Relaxed structures from a DFT study of RuO4 adsorbed on bare Ta(110)

They can include metastable forms and reference structures, such as a clean host or a free molecule. Learned potentials proposed many of the starting structures, and made any amorphous part.

A slab (O4RuTa64), relaxed in r2SCAN+rVV10 with the first 32 atoms held:
69
Lattice="11.4097 0 0 -3.8032 10.7572 0 0 0 24" pbc="T T F"
Ta 0.951 1.345 5
Ta 3.803 1.345 5
Ta 6.656 1.345 5
Ta 9.508 1.345 5
Ta 0 4.034 5
Ta 2.852 4.034 5
Ta 5.705 4.034 5
Ta 8.557 4.034 5
Ta -0.951 6.723 5
Ta 1.902 6.723 5
Ta 4.754 6.723 5
Ta 7.606 6.723 5
Ta -1.902 9.412 5
Ta 0.951 9.412 5
Ta 3.803 9.412 5
Ta 6.656 9.412 5
Ta 0 0 7.329
Ta 2.852 0 7.329
Ta 5.705 0 7.329
Ta 8.557 0 7.329
Ta -0.951 2.689 7.329
Ta 1.902 2.689 7.329
Ta 4.754 2.689 7.329
Ta 7.606 2.689 7.329
Ta -1.902 5.379 7.329
Ta 0.951 5.379 7.329
Ta 3.803 5.379 7.329
Ta 6.656 5.379 7.329
Ta -2.852 8.068 7.329
Ta 0 8.068 7.329
Ta 2.852 8.068 7.329
Ta 5.705 8.068 7.329
Ta 0.966 1.327 9.643
Ta 9.515 1.31 9.625
Ta 6.642 1.368 9.635
Ta 2.852 4.049 9.643
Ta 8.577 4.006 9.64
Ta 7.604 6.725 9.643
Ta 3.783 9.437 9.64
Ta 6.656 9.392 9.648
Ta 3.804 1.371 9.654
Ta 0.01 4.01 9.657
Ta 5.711 4.052 9.66
Ta -0.971 6.705 9.677
Ta 1.887 6.748 9.673
Ta 4.754 6.735 9.661
Ta -1.91 9.407 9.661
Ta 0.934 9.444 9.656
Ta 7.715 2.616 11.843
Ta 2.82 0.044 11.878
Ta 8.501 0.018 11.87
Ta 5.629 0.135 11.93
Ta -0.836 2.505 11.907
Ta 1.945 2.705 11.867
Ta -1.726 5.14 11.932
Ta 0.942 5.389 11.885
Ta 3.658 5.536 11.931
Ta -0.089 8.138 11.866
Ta 2.667 8.282 11.923
Ta 7.572 10.668 11.902
Ta 4.807 2.837 11.991
Ta 8.535 7.948 11.975
Ta 5.624 8.078 11.994
Ta 6.738 5.361 12.123
O 8.395 6.214 12.995
O 5.074 4.576 13.138
O 3.946 7.235 13.111
Ru 5.514 6.455 14.14
O 6.406 6.765 15.519

A slab (O4RuTa64), relaxed in r2SCAN+rVV10 with the first 32 atoms held:
69
Lattice="11.4097 0 0 -3.8032 10.7572 0 0 0 24" pbc="T T F"
Ta 0.951 1.345 5
Ta 3.803 1.345 5
Ta 6.656 1.345 5
Ta 9.508 1.345 5
Ta 0 4.034 5
Ta 2.852 4.034 5
Ta 5.705 4.034 5
Ta 8.557 4.034 5
Ta -0.951 6.723 5
Ta 1.902 6.723 5
Ta 4.754 6.723 5
Ta 7.606 6.723 5
Ta -1.902 9.412 5
Ta 0.951 9.412 5
Ta 3.803 9.412 5
Ta 6.656 9.412 5
Ta 0 0 7.329
Ta 2.852 0 7.329
Ta 5.705 0 7.329
Ta 8.557 0 7.329
Ta -0.951 2.689 7.329
Ta 1.902 2.689 7.329
Ta 4.754 2.689 7.329
Ta 7.606 2.689 7.329
Ta -1.902 5.379 7.329
Ta 0.951 5.379 7.329
Ta 3.803 5.379 7.329
Ta 6.656 5.379 7.329
Ta -2.852 8.068 7.329
Ta 0 8.068 7.329
Ta 2.852 8.068 7.329
Ta 5.705 8.068 7.329
Ta 6.641 1.341 9.643
Ta 8.579 4.025 9.642
Ta -0.931 6.729 9.648
Ta 1.9 6.725 9.644
Ta 4.787 6.714 9.64
Ta 7.642 6.729 9.625
Ta -1.931 9.423 9.641
Ta 6.628 9.418 9.635
Ta 9.483 1.335 9.654
Ta 0.915 1.35 9.656
Ta 3.775 1.35 9.673
Ta 0.003 4.043 9.66
Ta 5.731 4.032 9.656
Ta 2.862 4.059 9.677
Ta 0.94 9.409 9.66
Ta 3.788 9.401 9.661
Ta 5.811 7.989 11.843
Ta 11.257 0.026 11.93
Ta 2.589 0.104 11.923
Ta 5.509 0.084 11.931
Ta 7.606 2.643 11.867
Ta 1.806 2.75 11.866
Ta 4.742 2.694 11.885
Ta 10.406 2.706 11.878
Ta 4.087 5.292 11.932
Ta 6.868 5.332 11.907
Ta -1.83 5.441 11.902
Ta 8.522 8.115 11.871
Ta 1.057 5.44 11.975
Ta -0.037 8.141 11.995
Ta 4.632 10.659 11.992
Ta 2.897 7.995 12.124
O 2.645 6.149 12.995
O 3.082 9.826 13.139
O 0.2 10.005 13.11
Ru 1.456 8.786 14.14
O 1.463 7.84 15.518

A slab (O4RuTa64), relaxed in r2SCAN+rVV10 with the first 32 atoms held:
69
Lattice="11.4097 0 0 -3.8032 10.7572 0 0 0 24" pbc="T T F"
Ta 0.951 1.345 5
Ta 3.803 1.345 5
Ta 6.656 1.345 5
Ta 9.508 1.345 5
Ta 0 4.034 5
Ta 2.852 4.034 5
Ta 5.705 4.034 5
Ta 8.557 4.034 5
Ta -0.951 6.723 5
Ta 1.902 6.723 5
Ta 4.754 6.723 5
Ta 7.606 6.723 5
Ta -1.902 9.412 5
Ta 0.951 9.412 5
Ta 3.803 9.412 5
Ta 6.656 9.412 5
Ta 0 0 7.329
Ta 2.852 0 7.329
Ta 5.705 0 7.329
Ta 8.557 0 7.329
Ta -0.951 2.689 7.329
Ta 1.902 2.689 7.329
Ta 4.754 2.689 7.329
Ta 7.606 2.689 7.329
Ta -1.902 5.379 7.329
Ta 0.951 5.379 7.329
Ta 3.803 5.379 7.329
Ta 6.656 5.379 7.329
Ta -2.852 8.068 7.329
Ta 0 8.068 7.329
Ta 2.852 8.068 7.329
Ta 5.705 8.068 7.329
Ta 0.956 1.357 9.629
Ta 2.849 4.013 9.603
Ta 8.58 4.045 9.628
Ta 0.025 4.059 9.613
Ta -0.962 6.722 9.631
Ta -1.934 9.402 9.639
Ta 0.904 9.41 9.634
Ta 3.793 9.403 9.648
Ta 6.665 9.449 9.589
Ta 3.791 1.336 9.656
Ta 9.507 1.367 9.679
Ta 5.706 4.052 9.665
Ta 1.908 6.729 9.656
Ta 4.74 6.714 9.653
Ta 7.583 6.713 9.682
Ta 6.644 1.344 9.763
Ta -0.772 2.725 11.867
Ta 1.928 2.748 11.888
Ta -1.861 5.311 11.893
Ta 3.696 5.345 11.924
Ta 0.923 5.466 11.908
Ta 8.59 7.94 11.886
Ta -0.082 8.104 11.87
Ta 5.754 8.225 11.939
Ta 7.543 10.738 11.944
Ta -1.123 10.753 11.916
Ta 5.354 0.013 11.966
Ta 8.314 0.054 11.986
Ta 4.819 2.716 11.951
Ta 7.863 2.749 11.962
Ta 2.795 8.121 12.033
Ta 6.614 5.374 12.154
O 6.357 3.411 13.03
O 6.039 9.97 13.025
O 3.056 9.939 13.066
O 5.014 5.407 13.46
Ru 4.506 7.244 13.725

A slab (O4RuTa64), relaxed in r2SCAN+rVV10 with the first 32 atoms held:
69
Lattice="11.4097 0 0 -3.8032 10.7572 0 0 0 24" pbc="T T F"
Ta 0.951 1.345 5
Ta 3.803 1.345 5
Ta 6.656 1.345 5
Ta 9.508 1.345 5
Ta 0 4.034 5
Ta 2.852 4.034 5
Ta 5.705 4.034 5
Ta 8.557 4.034 5
Ta -0.951 6.723 5
Ta 1.902 6.723 5
Ta 4.754 6.723 5
Ta 7.606 6.723 5
Ta -1.902 9.412 5
Ta 0.951 9.412 5
Ta 3.803 9.412 5
Ta 6.656 9.412 5
Ta 0 0 7.329
Ta 2.852 0 7.329
Ta 5.705 0 7.329
Ta 8.557 0 7.329
Ta -0.951 2.689 7.329
Ta 1.902 2.689 7.329
Ta 4.754 2.689 7.329
Ta 7.606 2.689 7.329
Ta -1.902 5.379 7.329
Ta 0.951 5.379 7.329
Ta 3.803 5.379 7.329
Ta 6.656 5.379 7.329
Ta -2.852 8.068 7.329
Ta 0 8.068 7.329
Ta 2.852 8.068 7.329
Ta 5.705 8.068 7.329
Ta 3.817 1.321 9.635
Ta 0.944 1.38 9.625
Ta 9.493 1.363 9.643
Ta 2.872 4.01 9.641
Ta -0.001 4.055 9.648
Ta -0.948 6.723 9.644
Ta -1.922 9.441 9.641
Ta 3.805 9.398 9.643
Ta 6.655 1.318 9.654
Ta 5.722 4.002 9.655
Ta 8.565 4.04 9.66
Ta 1.902 6.712 9.659
Ta 4.769 6.698 9.673
Ta 7.627 6.741 9.677
Ta 0.945 9.394 9.661
Ta 6.646 9.437 9.657
Ta 2.744 0.073 11.843
Ta 11.295 0.186 11.907
Ta 4.83 2.554 11.93
Ta 7.639 2.645 11.878
Ta 1.958 2.672 11.872
Ta -0.916 2.779 11.903
Ta 3.988 5.165 11.924
Ta 6.744 5.308 11.866
Ta 2.998 7.912 11.928
Ta 5.713 8.059 11.885
Ta 8.38 8.307 11.933
Ta 4.711 10.741 11.868
Ta 1.03 5.369 11.996
Ta -1.88 5.498 11.974
Ta 1.85 10.609 11.992
Ta -0.083 8.085 12.125
O -1.742 7.232 12.994
O 2.711 6.215 13.11
O 1.583 8.868 13.138
Ru 1.139 6.987 14.14
O 0.245 6.67 15.516

A slab (O4RuTa64), relaxed in r2SCAN+rVV10 with the first 32 atoms held:
69
Lattice="11.4097 0 0 -3.8032 10.7572 0 0 0 24" pbc="T T F"
Ta 0.951 1.345 5
Ta 3.803 1.345 5
Ta 6.656 1.345 5
Ta 9.508 1.345 5
Ta 0 4.034 5
Ta 2.852 4.034 5
Ta 5.705 4.034 5
Ta 8.557 4.034 5
Ta -0.951 6.723 5
Ta 1.902 6.723 5
Ta 4.754 6.723 5
Ta 7.606 6.723 5
Ta -1.902 9.412 5
Ta 0.951 9.412 5
Ta 3.803 9.412 5
Ta 6.656 9.412 5
Ta 0 0 7.329
Ta 2.852 0 7.329
Ta 5.705 0 7.329
Ta 8.557 0 7.329
Ta -0.951 2.689 7.329
Ta 1.902 2.689 7.329
Ta 4.754 2.689 7.329
Ta 7.606 2.689 7.329
Ta -1.902 5.379 7.329
Ta 0.951 5.379 7.329
Ta 3.803 5.379 7.329
Ta 6.656 5.379 7.329
Ta -2.852 8.068 7.329
Ta 0 8.068 7.329
Ta 2.852 8.068 7.329
Ta 5.705 8.068 7.329
Ta 8.559 3.999 9.619
Ta -0.96 6.694 9.626
Ta 4.751 6.705 9.647
Ta 7.61 6.711 9.645
Ta -1.903 9.407 9.631
Ta 3.793 9.391 9.642
Ta 6.623 9.41 9.643
Ta 0.995 9.475 9.576
Ta 6.665 1.345 9.651
Ta 9.509 1.333 9.669
Ta 0.945 1.357 9.728
Ta 3.801 1.359 9.664
Ta 0.01 4.043 9.653
Ta 2.881 4.035 9.669
Ta 5.733 4.038 9.653
Ta 1.898 6.72 9.651
Ta 0.053 8.214 11.758
Ta 8.398 0.014 11.903
Ta 11.151 0.033 11.949
Ta 2.171 2.63 11.924
Ta 4.953 2.6 11.922
Ta 7.653 2.726 11.919
Ta 6.72 5.431 11.928
Ta 9.449 5.37 11.94
Ta 5.624 8.117 11.856
Ta 1.904 10.717 11.938
Ta -0.844 2.739 11.963
Ta 4.016 5.223 11.952
Ta 2.861 7.931 11.993
Ta 8.494 8.115 11.974
Ta -1.055 10.7 11.99
Ta 1.014 5.378 12.205
O 0.707 3.434 13.031
O 2.602 6.221 13.085
O -2.565 9.91 13.059
O -0.614 5.533 13.443
Ru -1.147 7.421 13.627

A slab (O4RuTa64), relaxed in rev-vdW-DF2 with the first 32 atoms held:
69
Lattice="11.4314 0 0 -3.8105 10.7776 0 0 0 24.0456" pbc="T T F"
Ta 0.953 1.348 5.009
Ta 3.81 1.348 5.009
Ta 6.669 1.348 5.009
Ta 9.526 1.348 5.009
Ta 0 4.042 5.009
Ta 2.857 4.042 5.009
Ta 5.716 4.042 5.009
Ta 8.573 4.042 5.009
Ta -0.953 6.736 5.009
Ta 1.906 6.736 5.009
Ta 4.763 6.736 5.009
Ta 7.621 6.736 5.009
Ta -1.906 9.43 5.009
Ta 0.953 9.43 5.009
Ta 3.81 9.43 5.009
Ta 6.669 9.43 5.009
Ta 0 0 7.343
Ta 2.857 0 7.343
Ta 5.716 0 7.343
Ta 8.573 0 7.343
Ta -0.953 2.694 7.343
Ta 1.906 2.694 7.343
Ta 4.763 2.694 7.343
Ta 7.621 2.694 7.343
Ta -1.906 5.389 7.343
Ta 0.953 5.389 7.343
Ta 3.81 5.389 7.343
Ta 6.669 5.389 7.343
Ta -2.857 8.083 7.343
Ta 0 8.083 7.343
Ta 2.857 8.083 7.343
Ta 5.716 8.083 7.343
Ta 8.577 4.011 9.641
Ta 0.994 9.488 9.599
Ta 6.675 1.347 9.663
Ta 9.526 1.339 9.681
Ta 0.946 1.362 9.742
Ta 3.807 1.359 9.679
Ta 2.885 4.04 9.686
Ta 5.742 4.043 9.667
Ta 0.008 4.054 9.679
Ta -0.961 6.708 9.658
Ta 1.9 6.73 9.676
Ta 4.758 6.715 9.67
Ta 7.625 6.725 9.664
Ta -1.907 9.425 9.656
Ta 3.8 9.412 9.656
Ta 6.635 9.432 9.663
Ta 0.053 8.223 11.794
Ta 8.424 0.016 11.913
Ta 2.165 2.64 11.944
Ta 4.954 2.6 11.933
Ta 7.667 2.731 11.93
Ta 6.726 5.435 11.932
Ta 5.639 8.129 11.872
Ta 1.906 10.731 11.946
Ta 11.186 0.039 11.958
Ta -0.853 2.745 11.98
Ta 4.008 5.227 11.968
Ta 9.469 5.387 11.971
Ta 2.867 7.951 12.004
Ta 8.506 8.13 11.992
Ta -1.052 10.725 12.008
Ta 1.007 5.388 12.242
O 0.696 3.44 13.07
O 2.609 6.244 13.122
O -2.561 9.927 13.095
O -0.624 5.552 13.5
Ru -1.173 7.442 13.675

A slab (O4RuTa64), relaxed in vdW-DF2 with the first 32 atoms held:
69
Lattice="11.7143 0 0 -3.9048 11.0444 0 0 0 24.6408" pbc="T T F"
Ta 0.976 1.381 5.133
Ta 3.905 1.381 5.133
Ta 6.834 1.381 5.133
Ta 9.762 1.381 5.133
Ta 0 4.142 5.133
Ta 2.928 4.142 5.133
Ta 5.857 4.142 5.133
Ta 8.786 4.142 5.133
Ta -0.976 6.902 5.133
Ta 1.953 6.902 5.133
Ta 4.881 6.902 5.133
Ta 7.809 6.902 5.133
Ta -1.953 9.663 5.133
Ta 0.976 9.663 5.133
Ta 3.905 9.663 5.133
Ta 6.834 9.663 5.133
Ta 0 0 7.525
Ta 2.928 0 7.525
Ta 5.857 0 7.525
Ta 8.786 0 7.525
Ta -0.976 2.761 7.525
Ta 1.953 2.761 7.525
Ta 4.881 2.761 7.525
Ta 7.809 2.761 7.525
Ta -1.953 5.523 7.525
Ta 0.976 5.523 7.525
Ta 3.905 5.523 7.525
Ta 6.834 5.523 7.525
Ta -2.928 8.283 7.525
Ta 0 8.283 7.525
Ta 2.928 8.283 7.525
Ta 5.857 8.283 7.525
Ta 1.011 9.717 9.835
Ta 3.906 1.392 9.912
Ta 6.839 1.379 9.909
Ta 9.757 1.367 9.919
Ta 2.963 4.143 9.922
Ta 5.892 4.148 9.907
Ta 8.794 4.11 9.869
Ta 0.012 4.155 9.908
Ta -0.981 6.877 9.904
Ta 1.944 6.899 9.913
Ta 4.878 6.883 9.912
Ta 7.823 6.895 9.91
Ta 3.887 9.643 9.889
Ta -1.954 9.652 9.89
Ta 6.798 9.662 9.893
Ta 0.971 1.391 9.996
Ta 0.059 8.432 12.12
Ta 8.59 0.009 12.201
Ta 11.401 0.028 12.246
Ta 2.264 2.713 12.23
Ta 5.105 2.66 12.223
Ta 7.893 2.825 12.219
Ta 6.898 5.588 12.227
Ta 5.795 8.345 12.161
Ta 1.917 10.967 12.238
Ta -0.852 2.805 12.254
Ta 4.134 5.335 12.251
Ta 9.696 5.496 12.257
Ta 2.936 8.148 12.29
Ta 8.731 8.323 12.318
Ta -1.1 10.998 12.281
Ta 1.053 5.53 12.532
O 0.742 3.499 13.344
O 2.701 6.381 13.399
O -2.674 10.236 13.361
O -0.628 5.662 13.773
Ru -1.199 7.594 14.04
